Computed properties of Fr2MoOCl5 (I4mm)

The starting structure is a guess, made by putting other elements into another crystal's structure, with its cell estimated from like compounds, by learned potentials and a fit to DFT's volumes.

Method
Our DFT code relaxed the cell in HSE06, with our DFT code's soft PAW datasets, plane waves to 480 eV, Gaussian smearing of 0.02 eV, and energies, forces and stresses corrected to twice the k-points along each axis by r2SCAN's change. That geometry also served for PBEsol+SOC (VASP). A copy was also relaxed with r2SCAN (our DFT code).

Computing times, on virtual CPUs of a shared AMD EPYC server
Method | k-points | One run
HSE06 (our DFT code) | 3×3×3 | 2.2 min on 2 CPUs
r2SCAN (our DFT code) | 5×5×5 | 2 min on 1 CPU
PBEsol+SOC (VASP) | 5×5×5 | not given
TPSS (VASP) | 5×5×5 | not given
HLE17 (VASP) | 5×5×5 | not given
HISS (our DFT code) | 2×2×2 | 1.9 min on 1 CPU
One run is the wall time to compute the 9-atom cell from scratch, at fixed geometry with those k-points, plus any analysis of its bands, orbitals and charges, which differs between methods. Semilocal runs correct the energies, forces and stresses of HSE06 (our DFT code) and HISS (our DFT code) for a coarse k-mesh, and a single run's time leaves them out.

Bulk Fr2MoOCl5 was computed with parallel spins. At its relaxed geometry under PBEsol, the lower of two antiparallel starts ends within 15 meV per magnetic atom, so the true order is left open.

Structure
The crystal is tetragonal (I4mm). Its primitive cell in POSCAR format:
Fr2MoOCl5
1.0
-3.7477 3.7477 5.3279
3.7477 -3.7477 5.3279
3.7477 3.7477 -5.3279
O Cl Mo Fr
1 5 1 2
Direct
0.0744 0.0744 0
0.4705 0.4705 0
0.4753 0.4753 0.4513
0.4753 0.0241 0
0.0241 0.0241 0.5487
0.0241 0.4753 0
0.2303 0.2303 0
0.4985 0.9985 0.5
0.9985 0.4985 0.5

Properties
Property | Method and value
Band gap (eV) | HSE06 gives 2.73, r2SCAN gives 1.52, PBEsol+SOC gives 0.70
Formation energy (eV/atom) | HSE06 gives −1.703, r2SCAN gives −1.859
Spin moment per atom (μB) | HSE06 gives 0.11, r2SCAN gives 0.11, PBEsol+SOC gives 0.11
Volume per atom (Å³) | HSE06 gives 33.26, r2SCAN gives 31.79
Harmonic-mean electron mass (m_e) | r2SCAN gives 2.248

The hybrid HISS in our DFT code disagrees on the band gap, giving 3.70 eV.

Stability
At 0 K, HSE06 finds no imaginary vibration at the zone centre.